Relaxed point defects in TaON (P21/c)

Each is one defect in a periodic cell, named by the atoms that it adds and removes. Nearby atoms may have rearranged, and its site needn't be the most stable one. Unless it was free, the lattice is the bulk crystal's, which may come from another functional.

One O vacancy (N32O31Ta32, charge +1, atomic moments summing to 0.6 μB), loosely relaxed in r2SCAN:
95
Lattice="-1.7339 0 10.2265 9.0755 0 5.1112 -0.8669 10.0697 5.1132" pbc="T T T"
Ta 1.327 0.127 1.032
N 2.147 1.221 2.607
Ta 0.818 2.337 3.698
O -0.418 0.879 4.29
O 4.53 0.877 4.317
O -0.42 5.897 4.315
N 1.367 3.76 5.022
N 1.893 1.299 5.216
N 6.851 1.306 5.221
N 1.877 6.33 5.211
O 3.662 4.171 5.9
Ta 0.411 0.225 6.212
Ta 5.372 0.225 6.215
Ta 0.405 5.261 6.221
Ta 5.367 5.283 6.212
Ta 2.417 2.746 6.573
Ta 7.313 2.787 6.563
Ta 2.421 7.762 6.573
O -0.86 1.627 6.896
O 4.125 1.644 6.89
O -0.855 6.686 6.875
O 4.113 6.682 6.893
N 0.925 3.8 7.567
N 5.877 3.822 7.568
N 0.933 8.807 7.555
N 1.453 1.226 7.767
N 6.446 1.236 7.766
N 1.452 6.25 7.774
N 6.42 6.273 7.775
O 8.196 3.361 8.415
O 3.233 3.386 8.461
O 3.226 8.435 8.462
Ta -0.021 2.3 8.768
Ta 4.946 2.286 8.781
Ta -0.031 7.316 8.773
Ta 4.942 7.333 8.782
Ta 1.975 4.804 9.124
Ta 6.932 4.819 9.125
Ta 1.944 9.85 9.107
O 3.694 0.868 9.433
O -1.295 5.9 9.448
O 3.684 5.907 9.441
O -1.316 0.931 9.519
N 0.487 3.747 10.125
N 5.464 3.744 10.123
N 0.494 8.785 10.109
N 5.473 8.787 10.128
N 1.04 1.287 10.311
N 5.99 1.286 10.332
N 1.014 6.325 10.329
N 5.99 6.324 10.329
O 2.786 4.155 11.018
O 7.775 4.15 10.995
O 2.791 9.202 11.004
O 7.753 9.267 11.061
Ta 4.504 0.224 11.335
Ta -0.462 5.263 11.327
Ta 4.502 5.259 11.33
Ta 1.515 2.74 11.671
Ta 6.507 2.744 11.679
Ta 1.544 7.781 11.671
Ta 6.504 7.776 11.691
O 3.22 1.627 12.006
O -1.735 6.663 12.006
O 3.249 6.676 11.997
N 0.03 3.807 12.68
N 5.02 3.804 12.678
N 0.061 8.839 12.673
N 5.024 8.846 12.682
N 5.543 1.233 12.888
N 0.583 6.263 12.88
N 5.557 6.263 12.882
O 2.336 3.378 13.561
O 7.336 3.401 13.55
O 2.371 8.429 13.559
O 7.33 8.416 13.571
Ta 4.059 2.292 13.883
Ta -0.898 7.312 13.872
Ta 4.079 7.33 13.887
Ta 1.104 4.813 14.233
Ta 6.069 4.802 14.229
Ta 1.127 9.849 14.218
Ta 6.076 9.844 14.235
O 2.811 5.918 14.554
N 4.565 3.763 15.231
N -0.357 8.78 15.231
N 4.595 8.781 15.241
N 5.126 6.326 15.444
O 6.916 4.088 16.114
O 1.93 9.193 16.124
O 6.909 9.195 16.119
Ta 5.64 7.789 16.794
N 4.161 8.844 17.796
O 6.479 8.457 18.696
Ta 5.197 9.861 19.354

One N vacancy (N31O32Ta32, charge +3), loosely relaxed in r2SCAN:
95
Lattice="-1.7339 0 10.2265 9.0755 0 5.1112 -0.8669 10.0697 5.1132" pbc="T T T"
Ta 1.259 0.262 1.079
O -0.024 1.647 1.813
N 2.242 1.445 2.642
Ta 0.703 2.2 3.743
O 4.521 0.927 4.314
O -0.43 5.907 4.343
O -0.46 0.842 4.39
N 1.399 3.739 4.898
N 1.837 1.266 5.247
N 6.844 1.304 5.207
N 1.9 6.346 5.217
O 3.677 4.155 5.99
Ta 5.387 0.239 6.217
Ta 0.403 5.268 6.203
Ta 0.396 0.159 6.262
Ta 5.398 5.271 6.266
Ta 2.404 2.724 6.574
Ta 7.356 2.739 6.567
Ta 2.418 7.808 6.574
O -0.854 1.626 6.915
O 4.098 1.63 6.888
O -0.834 6.701 6.858
O 4.121 6.698 6.892
N 0.926 3.799 7.576
N 5.907 3.796 7.587
N 0.955 8.948 7.559
N 1.426 1.164 7.789
N 6.422 1.224 7.771
N 1.455 6.281 7.758
N 6.427 6.265 7.786
O 8.252 3.434 8.431
O 3.199 3.352 8.489
O 3.22 8.458 8.461
Ta -0.004 7.387 8.722
Ta -0.027 2.283 8.776
Ta 4.932 2.281 8.784
Ta 4.931 7.34 8.773
Ta 1.972 4.821 9.135
Ta 6.931 4.812 9.138
Ta 1.971 9.908 9.12
O 3.702 0.826 9.422
O 3.671 5.907 9.424
O -1.318 5.983 9.4
O -1.291 0.905 9.454
N 5.466 3.736 10.134
N 0.519 8.805 10.1
N 5.459 8.8 10.119
N 1.064 1.256 10.318
N 6.003 1.28 10.331
N 0.452 3.727 10.268
N 5.981 6.333 10.32
N 0.995 6.362 10.288
O 7.785 4.146 11.007
O 2.809 4.166 10.981
O 2.8 9.2 10.981
O 7.769 9.223 11.004
Ta -0.552 5.342 11.141
Ta 4.554 0.185 11.31
Ta 4.52 5.249 11.315
Ta 1.68 2.64 11.619
Ta 1.614 7.79 11.623
Ta 6.515 2.732 11.69
Ta 6.514 7.789 11.659
O 3.286 1.642 11.94
O 3.231 6.639 12.005
O -1.747 6.702 11.984
N 5.002 3.798 12.683
N 0.101 8.702 12.658
N 5.015 8.831 12.669
N 0.43 5.83 12.832
N 5.535 1.237 12.897
N 5.564 6.259 12.867
O 2.215 3.43 13.496
O 2.362 8.355 13.547
O 7.348 8.461 13.537
O 7.344 3.418 13.567
Ta 4.075 2.31 13.896
Ta -0.92 7.284 13.868
Ta 4.107 7.326 13.873
Ta 6.044 4.803 14.209
Ta 1.119 9.787 14.227
Ta 6.047 9.82 14.228
Ta 1.192 4.897 14.381
O 2.829 5.934 14.615
N 4.572 3.756 15.24
N -0.386 8.767 15.22
N 4.594 8.765 15.229
N 5.134 6.313 15.44
O 6.92 4.149 16.118
O 1.944 9.196 16.118
O 6.893 9.177 16.128
Ta 5.636 7.764 16.793
N 4.176 8.838 17.796
O 6.486 8.419 18.701
Ta 5.209 9.841 19.346

One Ta vacancy (N32O32Ta31, charge -5), loosely relaxed in r2SCAN:
95
Lattice="-1.7339 0 10.2265 9.0755 0 5.1112 -0.8669 10.0697 5.1132" pbc="T T T"
O -0.036 1.799 1.807
N 2.43 1.329 2.76
Ta 0.856 2.235 3.56
O -0.441 0.849 4.308
O 4.565 0.874 4.314
O -0.431 5.911 4.344
N 1.353 3.702 5.002
N 1.851 1.252 5.218
N 6.851 1.287 5.228
N 1.873 6.263 5.244
O 3.658 4.145 5.896
Ta 0.39 0.224 6.216
Ta 5.376 0.223 6.195
Ta 0.408 5.236 6.23
Ta 5.371 5.255 6.22
Ta 2.367 2.709 6.548
Ta 7.42 2.722 6.597
Ta 2.362 7.825 6.581
O -0.851 1.686 6.84
O 4.108 1.636 6.867
O -0.862 6.644 6.899
O 4.125 6.676 6.879
N 0.916 3.765 7.57
N 5.87 3.819 7.574
N 1.437 1.2 7.732
N 0.997 8.754 7.658
N 6.398 1.232 7.779
N 1.46 6.201 7.765
N 6.432 6.27 7.775
O 3.225 3.382 8.444
O 3.303 8.465 8.418
O 8.163 3.432 8.512
Ta 0.011 7.379 8.744
Ta -0.037 2.227 8.822
Ta 4.932 2.289 8.77
Ta 4.933 7.341 8.769
Ta 1.937 4.774 9.13
Ta 6.925 4.817 9.127
Ta 1.935 9.863 9.065
O -1.321 0.899 9.275
O 3.727 0.851 9.42
O -1.3 5.92 9.444
O 3.677 5.904 9.429
N 5.448 3.738 10.126
N 0.419 3.786 10.13
N 5.396 8.777 10.112
N 1.187 1.382 10.21
N 0.439 8.798 10.151
N 5.997 1.293 10.334
N 1.029 6.349 10.317
N 5.968 6.323 10.335
O 2.781 4.156 10.997
O 7.737 4.175 11.03
O 7.709 9.102 10.96
O 2.782 9.199 10.986
Ta 4.521 0.229 11.342
Ta -0.459 5.269 11.322
Ta 4.483 5.255 11.328
Ta 6.528 7.815 11.648
Ta 1.472 2.647 11.655
Ta 6.504 2.741 11.688
Ta 1.518 7.806 11.678
O 3.269 1.663 11.982
O -1.714 6.7 11.986
O 3.241 6.684 11.983
N 0.027 3.839 12.683
N 5.021 3.81 12.667
N 0.045 8.842 12.67
N 5.028 8.85 12.671
N 5.543 1.237 12.894
N 0.604 6.277 12.892
N 5.512 6.251 12.902
O 2.385 8.437 13.54
O 2.389 3.43 13.568
O 7.318 3.413 13.578
O 7.312 8.41 13.575
Ta 4.076 2.297 13.886
Ta -0.868 7.327 13.914
Ta 4.062 7.33 13.878
Ta 1.083 4.789 14.235
Ta 6.078 4.819 14.239
Ta 6.075 9.844 14.221
Ta 1.056 9.848 14.284
O 2.805 5.917 14.557
N 4.604 3.752 15.225
N -0.259 8.689 15.194
N 4.6 8.782 15.23
N 5.1 6.337 15.453
O 1.969 9.209 16.136
O 6.872 9.21 16.134
O 6.86 4.243 16.153
Ta 5.645 7.775 16.796
N 4.212 8.855 17.805
O 6.488 8.401 18.676
Ta 5.294 9.842 19.408

One Ta vacancy (N32O32Ta31, charge -4, atomic moments summing to 0.7 μB), loosely relaxed in r2SCAN:
95
Lattice="-1.7339 0 10.2265 9.0755 0 5.1112 -0.8669 10.0697 5.1132" pbc="T T T"
O -0.027 1.793 1.818
N 2.428 1.278 2.716
Ta 0.807 2.255 3.575
O -0.44 0.859 4.314
O 4.554 0.868 4.31
O -0.432 5.914 4.339
N 1.336 3.711 4.998
N 1.877 1.272 5.186
N 6.85 1.285 5.227
N 1.874 6.267 5.244
O 3.654 4.145 5.894
Ta 0.4 0.232 6.211
Ta 5.374 0.225 6.198
Ta 0.401 5.251 6.231
Ta 5.373 5.254 6.219
Ta 2.369 2.723 6.55
Ta 7.417 2.718 6.592
Ta 2.375 7.827 6.567
O -0.845 1.687 6.839
O 4.104 1.637 6.868
O -0.866 6.651 6.903
O 4.126 6.674 6.875
N 0.915 3.784 7.565
N 5.874 3.817 7.573
N 1.444 1.218 7.747
N 0.998 8.777 7.658
N 6.4 1.232 7.779
N 1.454 6.229 7.768
N 6.437 6.269 7.77
O 3.222 3.388 8.444
O 3.305 8.451 8.42
O 8.161 3.428 8.514
Ta -0.053 2.232 8.814
Ta 4.93 2.29 8.77
Ta 4.944 7.338 8.767
Ta -0.007 7.372 8.752
Ta 1.941 4.789 9.121
Ta 6.919 4.823 9.129
Ta 1.945 9.806 9.089
O -1.32 0.913 9.287
O 3.722 0.855 9.425
O -1.298 5.919 9.444
O 3.678 5.906 9.429
N 5.444 3.74 10.125
N 0.431 3.772 10.125
N 5.395 8.78 10.112
N 1.176 1.355 10.249
N 0.438 8.794 10.157
N 6.001 1.294 10.332
N 1.022 6.344 10.319
N 5.971 6.326 10.334
O 2.784 4.164 10.995
O 7.736 4.18 11.028
O 7.713 9.103 10.958
O 2.783 9.186 10.992
Ta 4.527 0.231 11.342
Ta -0.462 5.264 11.323
Ta 4.491 5.259 11.33
Ta 1.506 2.684 11.643
Ta 6.527 7.822 11.647
Ta 6.501 2.745 11.685
Ta 1.515 7.794 11.686
O 3.275 1.663 11.982
O -1.71 6.698 11.986
O 3.239 6.68 11.987
N 0.03 3.818 12.68
N 5.016 3.809 12.67
N 0.046 8.85 12.671
N 5.023 8.85 12.673
N 5.55 1.237 12.895
N 0.596 6.269 12.894
N 5.516 6.253 12.901
O 2.381 8.43 13.545
O 2.363 3.397 13.567
O 7.321 3.418 13.571
O 7.315 8.42 13.576
Ta 4.078 2.288 13.887
Ta -0.874 7.328 13.913
Ta 4.064 7.326 13.88
Ta 1.078 4.79 14.239
Ta 6.072 4.819 14.238
Ta 6.067 9.842 14.222
Ta 1.064 9.839 14.282
O 2.806 5.905 14.552
N 4.601 3.747 15.224
N -0.259 8.695 15.201
N 4.602 8.781 15.232
N 5.103 6.334 15.451
O 6.865 4.234 16.149
O 1.975 9.205 16.135
O 6.882 9.217 16.134
Ta 5.65 7.778 16.795
N 4.213 8.855 17.805
O 6.493 8.407 18.673
Ta 5.29 9.838 19.41

One interstitial Ta atom (N32O32Ta33, charge +5), loosely relaxed in r2SCAN:
97
Lattice="-1.7339 0 10.2265 9.0755 0 5.1112 -0.8669 10.0697 5.1132" pbc="T T T"
Ta 1.34 0.039 1.126
O -0.046 1.661 1.777
N 2.303 1.199 2.638
Ta 0.836 2.287 3.668
O -0.416 0.871 4.307
O 4.568 0.883 4.327
O -0.433 5.926 4.342
N 1.405 3.786 4.904
N 1.897 1.31 5.171
N 1.892 6.35 5.206
N 6.861 1.347 5.258
O 3.674 4.235 5.887
Ta 0.466 0.116 6.117
Ta 5.378 0.209 6.222
Ta 0.403 5.288 6.167
Ta 5.377 5.315 6.232
Ta 2.539 2.761 6.438
Ta 2.451 7.743 6.591
Ta 7.091 2.74 6.765
O -0.837 1.594 6.871
O 4.171 1.7 6.851
O -0.849 6.683 6.894
O 4.127 6.7 6.917
N 1.011 3.788 7.445
N 1.643 1.106 7.649
N 0.965 8.777 7.597
N 5.758 3.885 7.665
N 6.349 1.238 7.837
N 1.442 6.228 7.761
N 6.451 6.291 7.794
Ta 0.285 2.223 8.312
O 3.19 3.364 8.466
O 8.143 3.392 8.461
O 3.252 8.42 8.482
Ta -0.035 7.31 8.763
Ta 4.966 7.349 8.8
Ta 4.876 2.307 8.854
Ta 2.03 4.854 9.096
Ta 2.016 9.854 9.108
Ta 6.916 4.841 9.179
O 3.694 5.904 9.444
O 3.643 0.898 9.492
O -1.312 1.023 9.508
O -1.319 5.933 9.494
N 0.474 3.771 9.994
N 0.528 8.774 10.111
N 5.441 3.746 10.187
N 5.486 8.806 10.15
N 0.903 1.393 10.295
N 1.038 6.343 10.325
N 5.982 1.299 10.37
N 5.984 6.335 10.36
Ta -1.112 2.758 10.504
O 2.778 4.187 11.021
O 2.804 9.232 11.033
O 7.794 9.232 11.033
O 7.775 4.141 11.068
Ta 4.523 0.227 11.372
Ta 4.508 5.278 11.356
Ta -0.438 5.45 11.358
Ta 1.638 2.728 11.668
Ta 6.472 2.736 11.699
Ta 1.589 7.802 11.686
Ta 6.517 7.794 11.703
O 3.254 1.637 12.038
O -1.734 6.718 12.041
O 3.25 6.695 12.013
N -0.05 3.704 12.426
N 5.029 3.829 12.722
N 0.072 8.815 12.696
N 5.044 8.859 12.704
N 5.558 1.257 12.925
N 0.593 6.262 12.892
N 5.549 6.298 12.895
O 2.32 3.408 13.575
O 2.38 8.443 13.58
O 7.349 8.432 13.572
O 7.313 3.358 13.782
Ta 4.074 2.323 13.933
Ta -0.905 7.349 13.899
Ta 4.085 7.368 13.905
Ta 1.147 4.86 14.22
Ta 5.989 4.908 14.25
Ta 1.162 9.792 14.261
Ta 6.077 9.838 14.267
O 2.808 5.963 14.58
N 4.534 3.791 15.293
N -0.344 8.79 15.255
N 4.591 8.807 15.269
N 5.124 6.365 15.456
O 1.924 9.211 16.142
O 6.925 9.186 16.113
O 6.816 4.199 16.19
Ta 5.629 7.816 16.829
N 4.165 8.863 17.83
O 6.495 8.506 18.706
Ta 5.194 9.87 19.373

One interstitial Ta atom (N32O32Ta33, charge +4, atomic moments summing to 0.8 μB), loosely relaxed in r2SCAN:
97
Lattice="-1.7339 0 10.2265 9.0755 0 5.1112 -0.8669 10.0697 5.1132" pbc="T T T"
Ta 1.326 0.051 1.124
O -0.052 1.615 1.793
N 2.312 1.199 2.636
Ta 0.836 2.28 3.664
O -0.418 0.87 4.311
O 4.57 0.885 4.326
O -0.428 5.923 4.339
N 1.393 3.777 4.914
N 1.899 1.31 5.167
N 1.895 6.348 5.202
N 6.863 1.343 5.256
O 3.669 4.221 5.884
Ta 0.458 0.145 6.14
Ta 5.38 0.216 6.225
Ta 0.407 5.288 6.176
Ta 5.371 5.308 6.227
Ta 2.512 2.753 6.456
Ta 2.445 7.752 6.584
O -0.831 1.611 6.845
Ta 7.117 2.745 6.753
O 4.164 1.694 6.857
O -0.849 6.677 6.901
O 4.125 6.702 6.907
N 1.024 3.816 7.457
N 0.959 8.783 7.596
N 1.618 1.122 7.66
N 5.769 3.877 7.655
N 6.357 1.243 7.835
N 1.451 6.247 7.761
N 6.446 6.285 7.79
Ta 0.226 2.269 8.364
O 3.205 3.377 8.47
O 8.147 3.394 8.458
O 3.253 8.425 8.478
Ta 4.878 2.307 8.85
Ta -0.029 7.323 8.766
Ta 4.962 7.347 8.796
Ta 2.028 4.854 9.096
Ta 2.011 9.858 9.106
Ta 6.922 4.841 9.175
O 3.702 5.908 9.444
O -1.326 0.948 9.507
O 3.644 0.9 9.484
O -1.307 5.932 9.486
N 0.5 3.823 10.045
N 0.522 8.79 10.114
N 5.451 3.745 10.184
N 5.476 8.8 10.152
N 0.891 1.412 10.29
N 1.044 6.365 10.322
N 5.978 1.296 10.368
N 5.991 6.334 10.357
Ta -1.086 2.719 10.509
O 2.804 4.189 11.022
O 2.806 9.236 11.032
O 7.786 9.199 11.038
O 7.776 4.149 11.066
Ta -0.427 5.424 11.348
Ta 4.516 0.226 11.37
Ta 4.515 5.277 11.356
Ta 1.63 2.747 11.668
Ta 6.486 2.73 11.696
Ta 1.585 7.811 11.682
Ta 6.514 7.788 11.707
O 3.26 1.648 12.03
O -1.729 6.711 12.031
O 3.255 6.702 12.01
N -0.049 3.703 12.459
N 5.045 3.827 12.724
N 0.064 8.813 12.692
N 5.041 8.863 12.706
N 5.56 1.251 12.923
N 0.597 6.258 12.885
N 5.548 6.297 12.901
O 2.329 3.41 13.572
O 7.344 8.432 13.579
O 2.372 8.451 13.581
O 7.343 3.349 13.758
Ta 4.08 2.318 13.927
Ta -0.904 7.348 13.894
Ta 4.076 7.364 13.905
Ta 1.13 4.843 14.218
Ta 1.138 9.816 14.247
Ta 6.003 4.898 14.255
Ta 6.076 9.838 14.27
O 2.804 5.955 14.573
N -0.355 8.793 15.249
N 4.538 3.787 15.289
N 4.587 8.803 15.268
N 5.119 6.359 15.453
O 1.915 9.223 16.142
O 6.917 9.189 16.121
O 6.823 4.199 16.167
Ta 5.633 7.809 16.825
N 4.163 8.857 17.825
O 6.483 8.481 18.706
Ta 5.196 9.86 19.377

O in place of one Ta atom (N32O33Ta31, charge +1), loosely relaxed in r2SCAN:
96
Lattice="-1.7339 0 10.2265 9.0755 0 5.1112 -0.8669 10.0697 5.1132" pbc="T T T"
O 0.032 1.817 1.881
N 1.938 0.151 2.127
N 2.566 1.112 2.678
Ta 0.702 2.315 3.678
O -0.426 0.823 4.333
O -0.44 5.906 4.342
O 4.566 0.916 4.427
N 1.32 3.712 5.03
N 1.858 1.277 5.235
N 6.898 1.262 5.244
N 1.905 6.172 5.248
O 3.675 4.115 5.901
Ta 0.369 0.234 6.221
Ta 5.425 5.185 6.203
Ta 0.362 5.276 6.224
Ta 5.426 0.256 6.269
Ta 2.535 7.645 6.459
Ta 7.44 2.675 6.61
Ta 2.369 2.751 6.606
O -0.833 1.706 6.802
O 4.16 6.685 6.788
O 4.094 1.626 6.925
O -0.923 6.65 6.936
N 5.911 3.793 7.585
N 0.942 3.909 7.577
N 1.398 1.246 7.835
N 6.428 1.235 7.807
N 6.396 6.27 7.775
N 1.364 6.486 7.754
O 3.079 8.472 8.37
O 3.214 3.412 8.459
O 8.155 3.393 8.6
Ta -0.139 2.238 8.785
Ta 4.923 2.294 8.781
Ta -0.199 7.213 8.816
Ta 4.921 7.367 8.774
Ta 1.953 4.842 9.118
Ta 6.885 4.842 9.145
O -1.366 0.909 9.222
O 3.633 5.957 9.396
Ta 2.07 9.831 9.395
O 3.649 0.889 9.461
O -1.32 5.829 9.476
N 0.524 8.731 9.98
N 0.536 3.676 10.117
N 5.417 3.756 10.129
N 5.337 8.79 10.119
N 5.977 1.288 10.323
N 0.945 6.263 10.339
N 5.944 6.343 10.311
N 0.851 1.199 10.452
O 7.708 9.051 10.929
O 2.793 4.189 10.98
O 7.711 4.202 11.037
O -0.01 0.283 11.091
O 2.797 9.193 11.091
Ta 4.517 0.218 11.346
Ta 4.504 5.261 11.332
Ta -0.481 5.175 11.365
Ta 6.487 7.816 11.642
Ta 6.481 2.746 11.667
Ta 1.586 2.767 11.675
Ta 1.506 7.695 11.677
O 3.263 1.651 11.994
O -1.703 6.648 11.965
O 3.228 6.666 11.986
N 0.091 8.82 12.588
N 0.097 3.712 12.709
N 4.994 3.795 12.674
N 5.026 8.843 12.707
N 5.546 1.218 12.885
N 0.587 6.199 12.898
N 5.523 6.238 12.896
O 7.321 3.422 13.541
O 2.384 8.384 13.549
O 2.375 3.342 13.555
O 7.345 8.433 13.559
Ta 4.114 2.269 13.889
Ta -0.896 7.269 13.869
Ta 4.078 7.296 13.892
Ta 6.025 4.779 14.232
Ta 1.139 9.768 14.204
Ta 1.109 4.745 14.265
Ta 6.051 9.83 14.251
O 2.828 5.851 14.539
N -0.125 8.542 15.128
N 4.61 3.709 15.243
N 4.59 8.757 15.255
N 5.132 6.298 15.45
O 1.944 9.231 16.134
O 6.903 9.183 16.119
O 6.887 4.171 16.151
Ta 5.638 7.755 16.803
N 4.173 8.834 17.82
O 6.508 8.392 18.639
Ta 5.27 9.805 19.4

O in place of one Ta atom (N32O33Ta31, charge +3), loosely relaxed in r2SCAN:
96
Lattice="-1.7339 0 10.2265 9.0755 0 5.1112 -0.8669 10.0697 5.1132" pbc="T T T"
O 0.052 1.793 1.887
N 2.547 0.897 2.553
Ta 0.663 2.362 3.656
O -0.426 0.832 4.336
O -0.453 5.891 4.31
O 4.563 0.926 4.425
N 1.357 3.832 5.024
N 1.854 1.346 5.191
N 6.9 1.278 5.238
N 1.893 6.391 5.203
O 3.657 4.203 5.918
Ta 0.354 0.25 6.214
Ta 5.439 5.181 6.207
Ta 0.341 5.294 6.239
Ta 5.43 0.271 6.29
Ta 7.446 2.67 6.602
Ta 2.381 2.798 6.6
Ta 2.618 7.701 6.738
O -0.824 1.734 6.778
O 4.115 1.691 6.898
O -0.897 6.694 6.936
O 4.16 6.669 6.883
N 1.27 9.958 7.042
N 5.919 3.798 7.591
N 0.938 3.916 7.572
N 1.438 1.231 7.787
N 6.44 1.249 7.808
N 6.412 6.284 7.773
N 1.369 6.453 7.792
O 3.21 3.414 8.468
O 3.118 8.477 8.514
O 8.144 3.398 8.619
Ta -0.13 2.243 8.748
Ta 4.928 2.323 8.766
Ta -0.204 7.222 8.834
Ta 4.957 7.369 8.837
Ta 1.96 4.844 9.141
O -1.346 0.912 9.201
Ta 6.867 4.863 9.154
O 3.648 0.836 9.38
O -1.304 5.807 9.44
O 3.647 5.949 9.435
Ta 2.053 9.896 9.507
N 0.514 8.751 10.03
N 0.53 3.665 10.113
N 5.411 3.77 10.138
N 5.346 8.813 10.154
N 5.946 1.302 10.321
N 0.947 6.278 10.343
N 5.966 6.354 10.334
N 0.922 1.202 10.356
O 0.214 0.095 10.841
O 7.721 9.079 10.919
O 2.77 4.18 11.007
O 7.713 4.242 11.057
O 2.773 9.239 11.186
Ta -0.465 5.124 11.318
Ta 4.49 5.274 11.343
Ta 4.508 0.225 11.355
Ta 1.571 2.733 11.673
Ta 6.468 2.758 11.669
Ta 1.477 7.694 11.708
Ta 6.509 7.849 11.657
O -1.745 6.644 11.864
O 3.25 1.648 11.991
O 3.204 6.683 11.998
N 0.103 3.677 12.705
N 4.98 3.802 12.679
N 0.033 8.837 12.677
N 5.026 8.859 12.728
N 5.545 1.234 12.877
N 0.533 6.177 12.862
N 5.521 6.247 12.891
O 7.313 3.417 13.538
O 2.356 3.332 13.566
O 2.341 8.373 13.586
O 7.344 8.443 13.579
Ta -1.045 7.23 13.677
Ta 4.112 2.289 13.889
Ta 4.083 7.304 13.889
Ta 1.139 4.777 14.238
Ta 6.021 4.784 14.223
Ta 1.175 9.784 14.213
Ta 6.047 9.852 14.262
O 2.826 5.872 14.545
N 4.603 3.719 15.25
N -0.128 7.882 15.29
N 4.553 8.774 15.26
N 5.123 6.311 15.434
O 6.89 4.161 16.144
O 6.881 9.209 16.132
O 1.862 9.271 16.142
Ta 5.588 7.777 16.771
N 4.134 8.851 17.835
O 6.477 8.42 18.606
Ta 5.254 9.847 19.408

O in place of one Ta atom (N32O33Ta31, charge -1), loosely relaxed in r2SCAN:
96
Lattice="-1.7339 0 10.2265 9.0755 0 5.1112 -0.8669 10.0697 5.1132" pbc="T T T"
O 0 1.787 1.855
N 2.429 1.104 2.582
Ta 0.704 2.331 3.634
O -0.431 0.824 4.313
O -0.452 5.915 4.339
O 4.596 0.929 4.402
N 1.304 3.734 5.015
N 1.853 1.314 5.181
N 6.894 1.286 5.224
N 1.89 6.212 5.238
O 3.658 4.135 5.884
Ta 0.372 0.22 6.189
Ta 5.389 5.222 6.199
Ta 0.365 5.287 6.222
Ta 5.434 0.259 6.261
Ta 2.467 7.727 6.449
Ta 7.431 2.692 6.59
Ta 2.359 2.761 6.582
O -0.836 1.7 6.815
O 4.11 6.704 6.79
O 0.64 9.258 6.77
O 4.112 1.651 6.88
O -0.92 6.674 6.921
N 5.901 3.813 7.569
N 0.935 3.886 7.568
N 1.425 1.221 7.697
N 1.159 9.97 7.656
N 6.43 1.24 7.794
N 6.369 6.286 7.771
N 1.365 6.443 7.765
O 3.207 3.401 8.44
O 3.099 8.459 8.39
O 8.141 3.4 8.583
Ta -0.059 2.212 8.805
Ta 4.925 2.3 8.766
Ta -0.17 7.247 8.823
Ta 4.881 7.39 8.759
Ta 1.926 4.845 9.112
Ta 6.873 4.856 9.137
O -1.312 0.888 9.265
O 3.74 0.836 9.395
O 3.628 5.94 9.392
Ta 2.093 9.929 9.421
O -1.344 5.893 9.473
N 0.514 8.739 10.036
N 0.429 3.776 10.109
N 5.424 3.755 10.12
N 5.316 8.799 10.106
N 1.191 1.356 10.191
N 5.997 1.302 10.322
N 0.952 6.285 10.337
N 5.919 6.343 10.307
O 2.773 4.16 10.948
O 7.622 9.086 10.925
O 7.711 4.216 11.037
O 2.809 9.189 11.113
Ta 4.522 0.227 11.332
Ta 4.476 5.256 11.317
Ta -0.483 5.181 11.359
Ta 1.531 2.692 11.545
Ta 6.46 7.806 11.64
Ta 6.5 2.747 11.675
Ta 1.493 7.731 11.686
O 3.253 1.635 11.977
O -1.724 6.667 11.97
O 3.217 6.657 11.974
N 0.053 8.825 12.595
N 0.05 3.704 12.687
N 4.993 3.803 12.659
N 5.016 8.847 12.701
N 5.554 1.237 12.878
N 0.581 6.201 12.89
N 5.502 6.24 12.89
O 2.346 3.328 13.535
O 7.312 3.419 13.569
O 2.367 8.379 13.55
O 7.328 8.437 13.559
Ta 4.11 2.307 13.862
Ta -0.894 7.287 13.861
Ta 4.047 7.312 13.883
Ta 1.101 4.733 14.229
Ta 6.029 4.789 14.225
Ta 6.048 9.835 14.245
Ta 1.096 9.855 14.217
O 2.813 5.851 14.525
N -0.148 8.6 15.085
N 4.591 3.732 15.225
N 4.59 8.76 15.246
N 5.103 6.312 15.449
O 1.958 9.223 16.127
O 6.88 9.196 16.126
O 6.858 4.201 16.156
Ta 5.625 7.759 16.802
N 4.171 8.856 17.811
O 6.488 8.395 18.65
Ta 5.281 9.834 19.389
